Relaxed structures from a DFT study of As on Ge's site next to interstitial F in Ge (Fd-3m); at the measured lattice

They can include metastable forms, forms that only their symmetry keeps from distorting, and reference structures, such as a clean host or a free molecule. Many lattices were held, and may come from another functional. Learned potentials proposed many of the starting structures, and made any amorphous part.

A supercell with the defect (1 As, 1 F and 215 Ge atoms), relaxed in r2SCAN:
217
Lattice="-16.9712 0.0001 0 -0.0001 16.9732 0 0 0 -16.9735" pbc="T T T"
Ge -16.27 0.713 -16.267
Ge -10.6 0.714 -16.262
Ge -4.952 0.697 -16.265
Ge -13.438 3.535 -16.264
Ge -2.13 3.531 -16.273
Ge -16.263 6.373 -16.274
Ge -10.617 6.363 -16.265
As -4.903 6.411 -16.313
Ge -13.435 9.196 -16.259
Ge -7.784 9.185 -16.273
Ge -16.25 12.037 -16.264
Ge -10.601 12.016 -16.267
Ge -4.942 12.024 -16.274
Ge -7.78 14.849 -16.264
Ge -13.424 14.863 -16.265
Ge -2.119 14.852 -16.259
Ge -7.784 3.531 -16.245
Ge -2.089 9.226 -16.188
Ge -12.024 2.121 -14.852
Ge -14.853 4.956 -14.857
Ge -12.017 13.435 -14.853
Ge -6.359 13.433 -14.857
Ge -14.852 16.271 -14.853
Ge -9.193 16.263 -14.852
Ge -6.368 2.106 -14.848
Ge -0.716 2.125 -14.843
Ge -9.209 4.947 -14.848
Ge -3.549 4.942 -14.843
Ge -12.023 7.782 -14.848
Ge -6.373 7.766 -14.843
Ge -0.691 7.776 -14.827
Ge -14.843 10.621 -14.849
Ge -9.19 10.599 -14.843
Ge -3.539 10.624 -14.828
Ge -0.695 13.443 -14.849
Ge -3.534 16.264 -14.848
Ge -13.438 0.706 -13.436
Ge -7.786 0.698 -13.43
Ge -2.123 0.702 -13.432
Ge -16.265 3.537 -13.438
Ge -10.616 3.528 -13.429
Ge -4.971 3.531 -13.432
Ge -7.784 6.344 -13.432
Ge -13.438 6.363 -13.436
Ge -2.13 6.371 -13.432
Ge -16.25 9.197 -13.426
Ge -10.612 9.192 -13.432
Ge -4.943 9.185 -13.432
Ge -13.43 12.023 -13.431
Ge -7.778 12.022 -13.438
Ge -2.118 12.037 -13.426
Ge -10.609 14.849 -13.436
Ge -4.952 14.849 -13.436
Ge -16.264 14.857 -13.431
Ge -14.849 2.123 -12.024
Ge -9.196 2.119 -12.02
Ge -3.531 2.127 -12.028
Ge -6.368 4.947 -12.007
Ge -0.716 4.942 -12.026
Ge -12.024 4.951 -12.022
Ge -14.84 7.781 -12.016
Ge -9.187 7.784 -12.028
Ge -3.534 7.781 -12.008
Ge -12.019 10.611 -12.019
Ge -6.373 10.599 -12.026
Ge -0.703 10.612 -12.021
Ge -14.847 13.44 -12.023
Ge -9.192 13.438 -12.024
Ge -3.534 13.447 -12.016
Ge -12.022 16.265 -12.023
Ge -6.364 16.264 -12.022
Ge -0.704 16.269 -12.019
Ge -16.262 0.706 -10.607
Ge -10.611 0.703 -10.605
Ge -4.954 0.714 -10.615
Ge -13.438 3.535 -10.607
Ge -7.786 3.528 -10.599
Ge -2.124 3.53 -10.604
Ge -16.27 6.365 -10.614
Ge -10.6 6.361 -10.615
Ge -4.952 6.363 -10.599
Ge -13.43 9.195 -10.604
Ge -7.784 9.192 -10.604
Ge -2.117 9.198 -10.6
Ge -16.262 12.025 -10.606
Ge -10.609 12.024 -10.607
Ge -4.95 12.017 -10.614
Ge -7.78 14.849 -10.607
Ge -13.437 14.85 -10.606
Ge -2.121 14.857 -10.604
Ge -12.022 2.122 -9.193
Ge -6.364 2.121 -9.191
Ge -0.704 2.117 -9.197
Ge -3.534 4.947 -9.192
Ge -14.852 4.952 -9.199
Ge -9.193 4.951 -9.191
Ge -12.01 7.779 -9.205
Ge -6.368 7.782 -9.192
Ge -0.704 7.779 -9.192
Ge -14.845 10.61 -9.196
Ge -9.197 10.611 -9.197
Ge -3.536 10.612 -9.192
Ge -12.022 13.438 -9.193
Ge -6.363 13.436 -9.199
Ge -0.706 13.442 -9.196
Ge -14.849 16.265 -9.193
Ge -9.193 16.265 -9.193
Ge -3.536 16.277 -9.205
Ge -13.437 0.705 -7.779
Ge -7.78 0.706 -7.777
Ge -2.121 0.703 -7.785
Ge -16.264 3.53 -7.785
Ge -10.609 3.535 -7.777
Ge -4.952 3.535 -7.777
Ge -13.424 6.364 -7.791
Ge -7.779 6.363 -7.777
Ge -2.119 6.358 -7.78
Ge -16.257 9.194 -7.781
Ge -10.612 9.195 -7.785
Ge -4.957 9.196 -7.78
Ge -13.438 12.024 -7.777
Ge -7.785 12.023 -7.785
Ge -2.122 12.029 -7.781
Ge -16.263 14.849 -7.777
Ge -10.609 14.85 -7.778
Ge -4.951 14.863 -7.791
Ge -14.847 2.122 -6.368
Ge -9.192 2.123 -6.365
Ge -3.534 2.115 -6.375
Ge -0.694 4.948 -6.371
Ge -12.016 4.951 -6.363
Ge -6.359 4.956 -6.361
Ge -14.837 7.775 -6.378
Ge -9.2 7.781 -6.375
Ge -3.529 7.786 -6.379
Ge -12.02 10.61 -6.37
Ge -6.367 10.621 -6.371
Ge -0.709 10.607 -6.376
Ge -14.855 13.432 -6.36
Ge -9.192 13.44 -6.368
Ge -3.54 13.45 -6.378
Ge -12.022 16.265 -6.366
Ge -6.363 16.271 -6.363
Ge -0.706 16.268 -6.37
Ge -16.262 0.704 -4.953
Ge -10.609 0.706 -4.952
Ge -13.43 3.53 -4.951
Ge -7.778 3.537 -4.95
Ge -2.118 3.525 -4.965
Ge -16.25 6.363 -4.964
Ge -4.942 6.373 -4.952
Ge -13.434 9.194 -4.957
Ge -7.79 9.197 -4.965
Ge -2.122 9.194 -4.964
Ge -10.61 12.025 -4.953
Ge -4.952 12.036 -4.964
Ge -13.438 14.849 -4.952
Ge -7.785 14.857 -4.951
Ge -2.122 14.854 -4.958
Ge -4.95 0.713 -4.945
Ge -10.601 6.365 -4.944
Ge -16.271 12.016 -4.944
Ge -3.538 4.926 -3.552
Ge -6.388 7.777 -3.552
Ge -0.693 7.77 -3.551
Ge -3.545 10.623 -3.55
Ge -12.018 2.118 -3.539
Ge -6.373 2.125 -3.527
Ge -0.703 2.119 -3.54
Ge -14.843 4.948 -3.549
Ge -9.189 4.942 -3.527
Ge -12.023 7.779 -3.54
Ge -14.838 10.607 -3.535
Ge -9.195 10.612 -3.54
Ge -12.02 13.442 -3.538
Ge -6.367 13.443 -3.549
Ge -0.708 13.449 -3.535
Ge -14.845 16.268 -3.538
Ge -9.197 16.269 -3.539
Ge -3.536 16.264 -3.54
Ge -2.089 6.287 -2.154
Ge -5.028 9.226 -2.154
Ge -13.43 0.703 -2.123
Ge -7.784 0.702 -2.12
Ge -2.117 0.699 -2.126
Ge -16.25 3.525 -2.125
Ge -10.612 3.53 -2.12
Ge -4.943 3.531 -2.114
Ge -13.435 6.358 -2.124
Ge -7.784 6.372 -2.113
Ge -16.25 9.194 -2.122
Ge -10.615 9.198 -2.127
Ge -13.434 12.029 -2.122
Ge -7.79 12.037 -2.125
Ge -2.122 12.037 -2.122
Ge -16.257 14.854 -2.122
Ge -10.612 14.857 -2.122
Ge -4.957 14.852 -2.124
F -2.197 9.119 -2.048
Ge -3.36 7.955 -0.883
Ge -14.84 2.115 -0.709
Ge -9.187 2.127 -0.711
Ge -3.534 2.107 -0.709
Ge -12.023 4.947 -0.709
Ge -6.373 4.942 -0.694
Ge -0.691 4.926 -0.704
Ge -14.836 7.786 -0.714
Ge -9.208 7.781 -0.709
Ge -12.023 10.612 -0.707
Ge -6.389 10.624 -0.704
Ge -0.693 10.622 -0.698
Ge -14.837 13.45 -0.703
Ge -9.2 13.447 -0.709
Ge -3.529 13.451 -0.714
Ge -12.01 16.277 -0.707
Ge -6.368 16.264 -0.709
Ge -0.704 16.264 -0.707
